Relaxed surfaces of ZrMgCo4 (F-43m)

Miller indices refer to the conventional cell with roughly a = 6.9 Å. A slab's termination, or an adsorbate's site, needn't be the most stable one. Unless it was free, the lattice is the bulk crystal's, which may come from another functional.

A (111) slab (24 Co, 6 Mg and 6 Zr atoms, net moment 32.8 μB), relaxed in r2SCAN with the first 16 atoms held:
36
Lattice="4.8569 0 0 0 8.4125 0 0 0 26.897" pbc="T T F"
Mg 0 0 11.466
Mg 2.428 4.206 11.466
Co 2.428 1.402 11.966
Co 0 5.608 11.966
Zr 0 2.804 12.457
Zr 2.428 7.01 12.457
Co 1.218 0.703 13.943
Co 3.639 0.703 13.943
Co 2.428 2.8 13.943
Co 1.21 4.91 13.943
Co 3.647 4.91 13.943
Co 0 7.006 13.943
Mg 0 2.804 15.431
Mg 2.428 7.01 15.431
Co 0 0 15.932
Co 2.428 4.206 15.932
Mg 2.428 1.345 7.378
Co 0 2.626 8.084
Co 2.428 7.023 8.077
Zr 2.428 4.203 8.536
Zr 0 8.253 8.524
Co 1.231 2.079 9.945
Co 3.626 2.079 9.945
Co 0 4.208 9.934
Co 1.218 6.269 9.956
Co 3.639 6.269 9.956
Co 2.428 8.382 9.975
Zr 2.428 1.426 16.431
Zr 0 5.607 16.544
Co 1.235 3.48 17.892
Co 3.622 3.48 17.892
Co 2.428 5.593 17.875
Co 1.253 7.798 17.859
Co 3.604 7.798 17.859
Co 0 1.439 17.981
Mg 2.428 1.445 19.364

A (111) slab (12 Co, 3 Mg and 3 Zr atoms, net moment 16.2 μB), relaxed in r2SCAN with the first 6 atoms held:
18
Lattice="4.8569 0 0 -2.4285 4.2062 0 0 0 25.4083" pbc="T T F"
Mg 0 0 11.466
Co 2.428 1.402 11.966
Zr 0 2.804 12.457
Co 1.218 0.703 13.943
Co 3.639 0.703 13.943
Co 2.428 2.8 13.943
Mg 2.428 1.402 7.355
Co 0 2.804 8.079
Zr 0 0 8.559
Co 2.428 0.009 9.96
Co 1.222 2.099 9.96
Co 3.635 2.099 9.96
Mg 0 2.804 15.394
Co 0 0 15.891
Zr 2.428 1.402 16.499
Co 0 1.426 17.824
Co -1.193 3.493 17.824
Co 1.193 3.493 17.824

A (100) slab (24 Co, 6 Mg and 6 Zr atoms, net moment 32.9 μB), relaxed in r2SCAN:
36
Lattice="6.8688 0 0 0 6.8688 0 0 0 25.3031" pbc="T T F"
Mg 5.152 1.717 7.41
Co 2.629 0.994 8.384
Co 0.805 2.44 8.384
Co 5.874 4.227 8.416
Co 4.429 6.076 8.416
Zr 3.345 3.512 9.154
Zr 0.089 6.791 9.154
Co 4.292 0.877 10.037
Co 6.011 2.558 10.037
Co 0.882 4.309 10.025
Co 2.552 5.994 10.025
Mg 1.717 1.717 10.925
Mg 5.152 5.152 10.914
Co 6.017 0.852 11.783
Co 4.286 2.582 11.783
Co 2.573 4.307 11.779
Co 0.862 5.996 11.779
Zr 3.434 0 12.652
Zr 0 3.434 12.652
Co 0.862 0.873 13.524
Co 2.573 2.561 13.524
Co 4.286 4.286 13.52
Co 6.017 6.017 13.52
Mg 5.152 1.717 14.389
Mg 1.717 5.152 14.378
Co 2.552 0.874 15.278
Co 0.882 2.56 15.278
Co 6.011 4.311 15.266
Co 4.292 5.992 15.266
Zr 0.089 0.078 16.149
Zr 3.345 3.357 16.149
Co 4.429 0.792 16.887
Co 5.874 2.642 16.887
Co 0.805 4.429 16.919
Co 2.629 5.875 16.919
Mg 5.152 5.152 17.893

A (311) slab (20 Co, 5 Mg and 5 Zr atoms, net moment 26.8 μB), relaxed in r2SCAN with the first 11 atoms held:
30
Lattice="4.8569 0 0 -2.4285 8.0543 0 0 0 24.5793" pbc="T T F"
Co 2.428 5.121 10.866
Zr 2.428 0.732 11.642
Co 1.218 3.296 11.898
Co 3.639 3.296 11.898
Co 2.428 7.325 11.905
Mg 0 5.858 12.16
Co 0 1.46 12.937
Zr 2.428 5.125 13.713
Co 0 3.663 13.976
Co -1.218 7.689 13.969
Co 1.218 7.689 13.969
Zr 0 0.023 7.61
Mg 2.428 5.026 7.777
Co 1.157 2.569 7.866
Co 3.7 2.569 7.866
Co 0 6.604 7.877
Co 2.428 0.735 8.73
Zr 0 4.393 9.575
Co 2.428 2.95 9.82
Co -1.234 6.959 9.8
Co 1.234 6.959 9.8
Mg 0 1.474 10.138
Mg 2.428 2.183 14.17
Co 0 5.899 15.097
Zr 0 1.45 15.747
Co 1.242 4.028 15.943
Co 3.615 4.028 15.943
Co 2.428 0.018 16.042
Mg 2.428 6.499 16.439
Co 2.428 2.105 16.868

A (110) slab (20 Co, 5 Mg and 5 Zr atoms, net moment 27.8 μB), relaxed in r2SCAN:
30
Lattice="4.8569 0 0 0 6.8688 0 0 0 27.1343" pbc="T T F"
Co 0 2.452 7.676
Mg 0 5.301 8.407
Zr 2.428 3.392 8.747
Co 1.219 0.858 8.833
Co 3.638 0.858 8.833
Co 2.428 5.933 9.729
Co 0 2.677 9.953
Co 1.235 4.326 11.121
Co 3.622 4.326 11.121
Zr 0 6.802 11.091
Mg 2.428 1.702 11.164
Co 2.428 6.006 12.331
Co 0 2.593 12.358
Co 1.214 0.846 13.567
Co 3.643 0.846 13.567
Zr 2.428 3.426 13.567
Mg 0 5.176 13.567
Co 0 2.593 14.777
Co 2.428 6.006 14.803
Mg 2.428 1.702 15.971
Co 1.235 4.326 16.013
Co 3.622 4.326 16.013
Zr 0 6.802 16.043
Co 0 2.677 17.182
Co 2.428 5.933 17.405
Co 1.219 0.858 18.301
Co 3.638 0.858 18.301
Zr 2.428 3.392 18.387
Mg 0 5.301 18.728
Co 0 2.452 19.458

A (331) slab (28 Co, 7 Mg and 7 Zr atoms, net moment 38.5 μB), relaxed in r2SCAN with the first 16 atoms held:
42
Lattice="4.8569 0 0 2.4285 10.5855 0 0 0 25.8304" pbc="T T F"
Co 1.218 5.296 11.242
Co 3.639 5.296 11.242
Co 4.857 10.584 11.247
Mg 2.428 2.786 11.833
Co 2.428 7.239 12.027
Zr 4.857 1.114 12.227
Co 4.857 3.898 12.823
Co 3.647 9.195 12.818
Co 6.067 9.195 12.818
Mg 4.857 6.686 13.409
Co 2.428 0.553 13.603
Zr 2.428 5.014 13.803
Co 1.21 2.51 14.393
Co 3.647 2.51 14.393
Co 2.428 7.798 14.399
Mg 0 0 14.985
Zr 4.857 0.04 7.673
Co 4.857 2.799 8.221
Co 3.664 8.184 8.326
Co 6.05 8.184 8.326
Mg 4.857 5.655 8.378
Co 4.857 10.101 8.868
Zr 2.428 3.852 9.074
Co 2.428 6.59 9.531
Co 1.227 1.417 9.637
Co 3.63 1.417 9.637
Mg 2.428 9.464 10.323
Co 4.857 3.388 10.443
Zr 4.857 7.717 10.649
Co 4.857 4.445 15.19
Zr 4.857 8.879 15.402
Co 2.428 1.199 15.95
Co 3.628 6.433 16.013
Co 6.086 6.433 16.013
Mg 2.428 4.054 16.77
Co 2.428 8.331 16.831
Zr 4.857 2.248 16.888
Co 4.857 5.046 17.442
Co 3.657 10.23 17.444
Co 6.056 10.23 17.444
Co 2.428 1.499 18.184
Mg 4.857 7.809 18.157

A (211) slab (32 Co, 8 Mg and 8 Zr atoms, net moment 43.2 μB), relaxed in r2SCAN with the first 16 atoms held:
48
Lattice="4.8569 0 0 0 11.897 0 0 0 26.2166" pbc="T T F"
Mg 0 0.991 11.706
Co 2.428 2.48 11.711
Zr 0 3.966 11.706
Co 0 8.422 11.706
Co 1.21 6.446 12.405
Co 3.647 6.446 12.405
Zr 2.428 0 13.108
Co 2.428 4.456 13.108
Mg 2.428 8.923 13.108
Co 0 10.412 13.113
Co 1.218 2.48 13.807
Co 3.639 2.48 13.807
Co 0 0.491 14.51
Mg 0 4.957 14.51
Co 2.428 6.446 14.515
Zr 0 7.931 14.51
Mg 2.428 0.916 7.376
Co 0 2.448 7.618
Zr 2.428 3.947 7.607
Co 1.272 6.415 8.311
Co 3.585 6.415 8.311
Mg 0 8.863 8.617
Co 0 4.464 8.834
Zr 0 0.002 8.987
Co 2.428 10.439 8.987
Co 1.223 2.484 9.59
Co 3.634 2.484 9.59
Co 2.428 0.518 10.279
Mg 2.428 4.956 10.346
Co 0 6.466 10.3
Zr 2.428 7.938 10.297
Co 1.203 10.403 10.974
Co 3.654 10.403 10.974
Co 1.197 10.378 15.23
Co 3.66 10.378 15.23
Mg 2.428 0.984 15.861
Co 0 2.455 15.885
Zr 2.428 3.991 15.972
Co 2.428 8.434 16.032
Co 1.2 6.45 16.551
Co 3.657 6.45 16.551
Co 0 4.52 17.249
Co 2.428 10.431 17.328
Zr 0 11.839 17.275
Mg 0 8.771 17.464
Co 1.244 2.441 17.857
Co 3.612 2.441 17.857
Co 2.428 0.404 18.572

A (210) slab (28 Co, 7 Mg and 7 Zr atoms, net moment 38.4 μB), relaxed in r2SCAN with the first 15 atoms held:
42
Lattice="6.8688 0 0 -3.4344 7.6795 0 0 0 25.3686" pbc="T T F"
Co 0.861 3.457 10.96
Co 2.573 7.299 10.955
Zr 0 6.144 11.34
Co 4.296 1.151 11.72
Co 2.573 4.988 11.725
Mg -1.717 3.84 12.108
Co 2.573 2.692 12.49
Co -2.573 6.529 12.496
Zr 0 1.536 12.876
Co 2.573 0.38 13.261
Co 0.861 4.222 13.256
Mg 1.717 6.912 13.644
Co 4.296 1.921 14.031
Co -0.861 5.763 14.026
Zr 3.434 4.608 14.412
Mg 5.199 2.457 7.502
Co 2.605 1.252 7.98
Co 4.322 5.04 8.063
Zr 3.418 7.671 8.439
Co 0.849 2.552 8.698
Mg 1.523 5.284 8.742
Co -0.873 6.598 8.673
Co 4.306 0.376 9.278
Co -0.861 4.198 9.402
Zr 3.405 3.097 9.825
Co 5.967 1.915 10.201
Co 4.227 5.756 10.212
Mg 1.744 0.769 10.626
Co -0.878 3.407 14.782
Co -2.577 7.231 14.776
Mg 1.733 2.259 15.121
Co 5.965 1.101 15.574
Co 0.745 4.934 15.583
Zr 0.054 7.641 16.041
Co 4.294 2.614 16.355
Co 2.596 6.446 16.359
Co 0.898 0.314 16.973
Co 2.573 4.022 17.015
Mg -1.859 5.346 16.972
Zr -0.082 2.85 17.367
Co 0.964 5.543 17.719
Co 2.368 1.826 17.778
